Relaxed structures from a DFT study of Si2Cl6 adsorbed on fluorinated monoclinic HfO2(001), with 7.6 bridging F per nm²

They can include metastable forms and reference structures, such as a clean host or a free molecule. Learned potentials proposed many of the starting structures, and made any amorphous part.

A slab (Cl6F16Hf32O56Si2), relaxed in r2SCAN+rVV10 with the first 28 atoms held:
112
Lattice="10.179 0 0 0 10.3684 0 0 0 31" pbc="T T F"
F 4.031 1.17 5
F 9.121 1.17 5
F 4.032 6.354 5
F 9.121 6.354 5
O 4.256 3.743 5.235
O 9.346 3.743 5.235
O 4.256 8.927 5.235
O 9.346 8.927 5.235
F 1.398 0.967 5.609
F 6.487 0.967 5.609
F 1.398 6.151 5.609
F 6.488 6.151 5.609
Hf 3.034 4.912 6.149
Hf 8.123 4.912 6.149
Hf 3.034 10.096 6.149
Hf 8.123 10.096 6.149
Hf 0.001 2.387 6.374
Hf 5.09 2.387 6.374
Hf 0.001 7.572 6.374
Hf 5.09 7.572 6.374
O 1.676 3.53 6.748
O 6.765 3.53 6.748
O 1.676 8.714 6.748
O 6.765 8.714 6.748
O 3.606 1.24 7.465
O 8.695 1.24 7.466
O 3.606 6.424 7.466
O 8.695 6.424 7.465
O 4.038 3.888 7.764
O 9.129 3.888 7.761
O 4.041 9.073 7.772
O 9.127 9.075 7.775
O 0.847 1.601 8.272
O 5.943 1.599 8.268
O 0.852 6.787 8.262
O 5.939 6.788 8.266
Hf 2.461 2.773 8.658
Hf 7.554 2.773 8.662
Hf 2.459 7.963 8.667
Hf 7.546 7.964 8.668
Hf 4.721 0.22 9.118
Hf 9.803 0.221 9.126
Hf 4.699 5.411 9.108
Hf 9.797 5.409 9.103
O 1.268 4.219 9.439
O 6.354 4.216 9.438
O 1.282 9.414 9.448
O 6.379 9.417 9.457
O 8.224 6.507 10.047
O 3.144 1.322 10.056
O 8.221 1.324 10.088
O 3.134 6.512 10.054
O 3.604 3.845 10.327
O 8.703 3.839 10.317
O 3.63 9.031 10.349
O 8.714 9.032 10.36
O 0.386 6.125 10.945
O 5.475 6.124 10.945
O 0.386 0.929 10.976
O 5.485 0.935 10.972
Hf 7.149 4.965 11.249
Hf 2.042 4.941 11.278
Hf 2.069 10.126 11.309
Hf 7.155 10.126 11.324
Hf 4.247 2.377 11.713
Hf 9.361 2.387 11.734
Hf 4.304 7.59 11.734
Hf 9.403 7.591 11.739
O 0.794 3.558 12.108
O 5.885 3.576 12.109
O 0.88 8.695 12.094
O 5.989 8.668 12.079
O 2.683 1.292 12.639
O 2.726 6.464 12.633
O 7.82 6.471 12.625
O 7.754 1.297 12.741
O 3.138 3.934 12.901
O 8.224 3.948 12.86
O 3.204 9.136 12.947
O 8.309 9.142 12.97
O 4.995 1.706 13.613
O 10.079 1.683 13.65
O 10.177 6.816 13.648
O 5.071 6.823 13.655
Hf 6.678 2.802 13.89
Hf 1.64 2.761 14.005
Hf 1.719 7.918 13.995
Hf 6.779 7.897 13.998
Hf 8.836 5.413 14.23
Hf 3.72 5.421 14.25
Hf 8.879 0.248 14.381
Hf 3.712 0.289 14.373
F 0.33 9.364 14.634
F 5.455 9.425 14.579
F 5.412 4.245 14.746
F 0.305 4.22 14.777
O 2.297 1.348 15.146
O 7.593 6.519 15.163
O 2.488 6.553 15.18
O 7.233 1.269 15.266
F 7.881 3.812 15.282
F 2.792 3.913 15.366
F 2.767 9.107 15.404
F 7.828 9.086 15.411
Cl 4.764 1.139 16.72
Cl 9.523 0.824 16.752
Si 7.001 1.027 16.895
Cl 5.487 8.067 17.323
Cl 7.179 2.668 18.083
Si 6.869 9.366 18.111
Cl 8.589 8.337 18.412
Cl 6.146 9.962 19.921

A slab (Cl6F16Hf32O56Si2), relaxed in r2SCAN+rVV10 with the first 28 atoms held:
112
Lattice="10.179 0 0 0 10.3684 0 0 0 31" pbc="T T F"
F 4.031 1.17 5
F 9.121 1.17 5
F 4.032 6.354 5
F 9.121 6.354 5
O 4.256 3.743 5.235
O 9.346 3.743 5.235
O 4.256 8.927 5.235
O 9.346 8.927 5.235
F 1.398 0.967 5.609
F 6.487 0.967 5.609
F 1.398 6.151 5.609
F 6.488 6.151 5.609
Hf 3.034 4.912 6.149
Hf 8.123 4.912 6.149
Hf 3.034 10.096 6.149
Hf 8.123 10.096 6.149
Hf 0.001 2.387 6.374
Hf 5.09 2.387 6.374
Hf 0.001 7.572 6.374
Hf 5.09 7.572 6.374
O 1.676 3.53 6.748
O 6.765 3.53 6.748
O 1.676 8.714 6.748
O 6.765 8.714 6.748
O 3.606 1.24 7.465
O 8.695 1.24 7.466
O 3.606 6.424 7.466
O 8.695 6.424 7.465
O 4.036 3.89 7.775
O 9.13 3.888 7.772
O 4.039 9.072 7.762
O 9.128 9.073 7.763
O 0.85 1.602 8.262
O 5.942 1.602 8.263
O 0.857 6.779 8.264
O 5.937 6.785 8.27
Hf 2.456 2.779 8.668
Hf 7.549 2.777 8.667
Hf 2.463 7.959 8.664
Hf 7.55 7.958 8.656
Hf 4.708 0.225 9.106
Hf 9.788 0.23 9.108
Hf 4.712 5.406 9.123
Hf 9.813 5.403 9.118
O 6.369 4.228 9.445
O 1.266 9.405 9.436
O 6.357 9.404 9.438
O 1.283 4.219 9.471
O 3.134 1.325 10.05
O 8.224 1.327 10.055
O 3.133 6.508 10.089
O 8.233 6.506 10.053
O 3.612 9.025 10.32
O 8.693 9.031 10.324
O 3.623 3.848 10.36
O 8.717 3.848 10.353
O 5.471 0.94 10.95
O 0.394 0.956 10.943
O 0.402 6.129 10.958
O 5.479 6.115 10.966
Hf 2.072 4.948 11.33
Hf 7.152 4.936 11.304
Hf 7.129 10.126 11.277
Hf 2.063 10.154 11.25
Hf 4.307 2.412 11.745
Hf 9.396 2.407 11.741
Hf 4.279 7.568 11.736
Hf 9.33 7.556 11.7
O 0.87 3.532 12.123
O 5.97 3.505 12.093
O 5.889 8.739 12.105
O 0.794 8.756 12.089
O 2.723 1.295 12.632
O 7.813 1.279 12.633
O 7.775 6.467 12.635
O 2.67 6.487 12.747
O 3.134 9.141 12.867
O 8.229 9.111 12.901
O 8.287 3.949 12.951
O 3.219 3.965 12.964
O 10.105 6.848 13.581
O 5.006 6.855 13.628
O 5.075 1.63 13.66
O 10.158 1.648 13.655
Hf 1.583 7.976 13.857
Hf 1.691 2.743 14.006
Hf 6.801 2.734 14.002
Hf 6.727 7.944 14.006
Hf 3.726 0.241 14.246
Hf 8.806 0.243 14.246
Hf 8.808 5.46 14.348
Hf 3.801 5.446 14.432
F 5.42 4.17 14.633
F 0.323 4.196 14.733
F 0.306 9.419 14.699
F 5.37 9.393 14.761
O 7.438 6.546 15.142
O 2.465 1.34 15.171
O 7.579 1.378 15.184
O 2.147 6.47 15.288
F 2.739 8.992 15.286
F 2.766 3.899 15.394
F 7.846 3.938 15.408
F 7.855 9.118 15.367
Cl 4.592 6.116 16.681
Cl 9.882 6.737 16.721
Si 1.833 6.514 16.917
Cl 4.189 9.322 17.934
Cl 0.941 9.865 17.911
Cl 1.877 4.817 18.029
Si 2.372 8.438 18.199
Cl 2.268 7.803 20.129
